Relaxed crystal structures

Cs2ThAs2 (Ibam), relaxed in r2SCAN+rVV10:
{"group": "Ibam", "cell": {"a": 8.058, "b": 14.599, "c": 7.704}, "sites": [["Cs", "8j", 0.1309, 0.3458, 0], ["Th", "4a", 0, 0, 0.25], ["As", "8j", 0.1894, 0.1003, 0]]}

Cs2PbAs2 (Ibam), relaxed in r2SCAN+rVV10:
{"group": "Ibam", "cell": {"a": 7.745, "b": 14.783, "c": 7.132}, "sites": [["Cs", "8j", 0.1625, 0.3543, 0], ["Pb", "4a", 0, 0, 0.25], ["As", "8j", 0.1818, 0.1023, 0]]}

Cs2ZrAs2 (Ibam), relaxed in r2SCAN+rVV10:
{"group": "Ibam", "cell": {"a": 7.86, "b": 14.471, "c": 6.957}, "sites": [["Cs", "8j", 0.1386, 0.3457, 0], ["Zr", "4a", 0, 0, 0.25], ["As", "8j", 0.1769, 0.0951, 0]]}

Fr2SnAs2 (Ibam), relaxed in r2SCAN+rVV10:
{"group": "Ibam", "cell": {"a": 7.818, "b": 14.959, "c": 6.962}, "sites": [["Fr", "8j", 0.1598, 0.3515, 0], ["Sn", "4a", 0, 0, 0.25], ["As", "8j", 0.1738, 0.0968, 0]]}

Fr2SnAs2 (Ibam), relaxed in r2SCAN:
{"group": "Ibam", "cell": {"a": 7.942, "b": 15.122, "c": 7.02}, "sites": [["Fr", "8j", 0.162, 0.3524, 0], ["Sn", "4a", 0, 0, 0.25], ["As", "8j", 0.1708, 0.0958, 0]]}

Fr2ZrAs2 (Ibam), relaxed in r2SCAN+rVV10:
{"group": "Ibam", "cell": {"a": 7.927, "b": 14.759, "c": 6.992}, "sites": [["Fr", "8j", 0.1417, 0.3446, 0], ["Zr", "4a", 0, 0, 0.25], ["As", "8j", 0.174, 0.0935, 0]]}

Cs2MgAs2 (Ibam), relaxed in r2SCAN+rVV10:
{"group": "Ibam", "cell": {"a": 6.995, "b": 13.577, "c": 8.737}, "sites": [["Cs", "8j", 0.1161, 0.3463, 0], ["Mg", "4a", 0, 0, 0.25], ["As", "8j", 0.1207, 0.0769, 0]]}

Fr2ZrAs2 (Cmc21), relaxed in r2SCAN+rVV10:
{"group": "Cmc2_1", "cell": {"a": 4.53, "b": 21.724, "c": 8.135}, "sites": [["Fr", "4a", 0, 0.218, 0.585], ["Fr", "4a", 0, 0.4098, 0.3371], ["Zr", "4a", 0, 0.071, 0.3061], ["As", "4a", 0, -0.0067, 0.0697], ["As", "4a", 0, 0.6363, 0.3054]]}

Fr2ZrAs2 (Pn-3m), relaxed in r2SCAN+rVV10:
{"group": "Pn-3m", "origin": 2, "cell": {"a": 11.355}, "sites": [["Fr", "4b", 0, 0, 0], ["Fr", "12f", 0.5, 0.25, 0.75], ["Zr", "8e", 0.3721, 0.3721, 0.3721], ["As", "4c", 0.5, 0.5, 0.5], ["As", "12g", 0.5265, 0.25, 0.25]]}

Na2ZrAs2 (I41/acd), no spin, relaxed in r2SCAN+rVV10:
{"group": "I4_1/acd", "origin": 1, "cell": {"a": 13.994, "c": 22.093}, "sites": [["Na", "16c", 0, 0.25, 0.125], ["Na", "16e", 0.25, 0.3741, 0.125], ["Na", "16f", 0.1645, 0.1645, 0.25], ["Na", "16f", 0.4126, 0.4126, 0.25], ["Zr", "32g", 0.1217, 0.0749, 0.0645], ["As", "16e", 0.25, 0.1681, 0.125], ["As", "16d", 0, 0, 0.1414], ["As", "32g", 0.0488, 0.2124, -0.0004]]}
